Relaxed surfaces of TaNiPt2 (I4/mmm)

Miller indices refer to the conventional cell with roughly a = 3.8 Å, c = 7.9 Å. A slab's termination, or an adsorbate's site, needn't be the most stable one. Unless it was free, the lattice is the bulk crystal's, which may come from another functional.

A (112) slab (7 Ni, 14 Pt and 7 Ta atoms), relaxed in r2SCAN:
28
Lattice="4.7567 0 0 0 5.4497 0 0 0 28.3008" pbc="T T F"
Pt 2.473 1.402 7.441
Pt 2.473 4.048 7.441
Ni 4.738 2.725 7.49
Ta 0 0 7.583
Ni 3.195 0 9.632
Ta 3.211 2.725 9.617
Pt 0.818 1.365 9.704
Pt 0.818 4.084 9.704
Ta 1.623 0 11.934
Pt 4.001 1.366 11.917
Ni 1.632 2.725 11.926
Pt 4.001 4.083 11.917
Ni 0.074 0 14.15
Pt 2.452 1.364 14.15
Ta 0.074 2.725 14.15
Pt 2.452 4.086 14.15
Ta 3.281 0 16.367
Pt 0.903 1.366 16.384
Ni 3.273 2.725 16.375
Pt 0.903 4.083 16.384
Pt 4.086 1.365 18.597
Pt 4.086 4.084 18.597
Ni 1.709 0 18.668
Ta 1.693 2.725 18.684
Ta 0.148 0 20.718
Ni 0.166 2.725 20.811
Pt 2.432 1.402 20.86
Pt 2.432 4.048 20.86

A (001) slab (8 Ni, 16 Pt and 8 Ta atoms), relaxed in r2SCAN:
32
Lattice="5.4497 0 0 0 5.4497 0 0 0 30.4954" pbc="T T F"
Pt 1.362 1.362 7.718
Pt 1.362 4.087 7.718
Ni 5.224 0 9.257
Ni 2.95 2.725 9.257
Ta 2.73 0 9.432
Ta 5.445 2.725 9.432
Pt 1.362 1.362 11.349
Pt 4.087 1.362 11.346
Pt 1.362 4.087 11.349
Pt 4.087 4.087 11.346
Ni 2.73 0 13.3
Ta 5.447 0 13.3
Ta 2.727 2.725 13.3
Ni 5.444 2.725 13.3
Pt 1.362 1.362 15.245
Pt 1.362 4.087 15.245
Pt 4.087 1.362 15.25
Pt 4.087 4.087 15.25
Ni 0.005 0 17.196
Ta 2.722 0 17.196
Ta 0.002 2.725 17.196
Ni 2.72 2.725 17.196
Pt 1.362 1.362 19.149
Pt 4.087 1.362 19.146
Pt 1.362 4.087 19.149
Pt 4.087 4.087 19.146
Ta 0.005 0 21.064
Ta 2.72 2.725 21.064
Ni 2.499 0 21.239
Ni 0.225 2.725 21.239
Pt 4.087 1.362 22.778
Pt 4.087 4.087 22.778

A (111) slab (16 Ni, 32 Pt and 16 Ta atoms), relaxed in r2SCAN:
64
Lattice="5.4497 0 0 0 16.5202 0 0 0 25.1893" pbc="T T F"
Ni 2.725 16.37 7.589
Ta 0 16.361 7.676
Pt 1.408 14.217 8.099
Pt 4.041 14.217 8.099
Pt 1.361 5.932 8.204
Pt 4.088 5.932 8.204
Ni 0 3.742 8.811
Ni 2.725 11.906 8.764
Ta 2.725 3.742 8.926
Ta 0 11.936 8.872
Pt 1.363 1.471 9.217
Pt 4.087 1.471 9.217
Pt 1.396 9.726 9.316
Pt 4.053 9.726 9.316
Ni 2.725 7.428 9.923
Ta 0 7.399 10.034
Ni 0 15.609 9.954
Ta 2.725 15.65 9.96
Pt 1.369 13.311 10.699
Pt 4.08 13.311 10.699
Pt 1.358 5.086 10.772
Pt 4.092 5.086 10.772
Ni 0 11.012 11.246
Ta 2.725 11.019 11.226
Ta 0 2.768 11.257
Ni 2.725 2.787 11.295
Pt 1.369 0.503 11.891
Pt 4.081 0.503 11.891
Pt 1.359 8.755 11.936
Pt 4.091 8.755 11.936
Ni 0 6.487 12.604
Ta 2.725 6.497 12.584
Ta 0 14.688 12.605
Ni 2.725 14.697 12.585
Pt 1.356 4.162 13.299
Pt 4.094 4.162 13.299
Pt 1.366 12.43 13.254
Pt 4.084 12.43 13.254
Ni 0 1.877 13.894
Ta 2.725 1.897 13.933
Ni 2.725 10.173 13.943
Ta 0 10.166 13.964
Pt 1.367 16.098 14.418
Pt 4.083 16.098 14.418
Pt 1.355 7.874 14.49
Pt 4.094 7.874 14.49
Ta 0 5.535 15.229
Ni 2.725 5.576 15.236
Ta 2.725 13.785 15.156
Ni 0 13.757 15.266
Pt 1.328 11.459 15.873
Pt 4.121 11.459 15.873
Pt 1.362 3.193 15.972
Pt 4.087 3.193 15.972
Ta 0 0.922 16.263
Ta 2.725 9.248 16.318
Ni 2.725 0.923 16.378
Ni 0 9.279 16.425
Pt 1.364 15.253 16.985
Pt 4.086 15.253 16.985
Pt 1.317 6.967 17.091
Pt 4.133 6.967 17.091
Ta 2.725 4.824 17.513
Ni 0 4.814 17.6

A (213) slab (16 Ni, 32 Pt and 16 Ta atoms), relaxed in r2SCAN:
64
Lattice="4.7567 0 0 -1.6348 16.9484 0 0 0 26.3906" pbc="T T F"
Ni 1.572 16.539 7.613
Pt 0.927 0.688 7.857
Pt 2.618 9.224 7.918
Ta 0.093 10.567 8.34
Ta 3.193 1.996 8.354
Pt 2.545 11.912 8.508
Pt 0.894 3.386 8.57
Ni 3.165 4.652 8.936
Ni 0.043 13.133 8.897
Pt 0.883 5.922 9.231
Pt 2.517 14.458 9.169
Ta 0.052 15.768 9.516
Ta 3.153 7.241 9.613
Pt 0.775 8.563 9.89
Pt 4.059 0.116 10.018
Ni 1.645 1.479 10.321
Ni 3.212 9.944 10.303
Pt 0.864 11.23 10.703
Pt 4.013 2.765 10.752
Ta 1.653 4.101 11.009
Ta 3.253 12.587 10.973
Pt 4.021 5.392 11.441
Pt 0.866 13.876 11.374
Ni 1.634 6.72 11.743
Ni 3.211 15.174 11.747
Pt -0.761 8.022 12.091
Pt 0.79 16.5 12.099
Ta 0.046 0.849 12.532
Ta 1.627 9.313 12.476
Pt -0.745 10.654 12.819
Pt 2.422 2.18 12.875
Ni 0.057 3.489 13.224
Ni 1.652 11.968 13.167
Pt -0.713 13.276 13.516
Pt 2.454 4.802 13.571
Ta 0.081 6.143 13.915
Ta 1.663 14.607 13.858
Pt 2.469 7.435 14.3
Pt -0.716 15.905 14.292
Ni 3.254 0.282 14.644
Ni 0.075 8.736 14.648
Pt 2.444 10.064 14.949
Pt 0.843 1.58 15.017
Ta 3.213 2.869 15.417
Ta 0.055 11.356 15.382
Pt 2.453 12.692 15.639
Pt 0.845 4.226 15.687
Ni 3.253 5.512 16.087
Ni 0.063 13.977 16.07
Pt 2.406 15.34 16.372
Pt 0.934 6.894 16.5
Ta 3.312 8.215 16.778
Ta 0.022 16.637 16.874
Pt 3.949 0.998 17.222
Pt 0.826 9.535 17.16
Ni 1.666 2.323 17.493
Ni 3.3 10.805 17.454
Pt 0.814 12.07 17.82
Pt 3.92 3.544 17.883
Ta 3.272 13.46 18.036
Ta 1.616 4.889 18.051
Pt 3.847 6.232 18.472
Pt 0.782 14.768 18.533
Ni -1.499 15.866 18.777
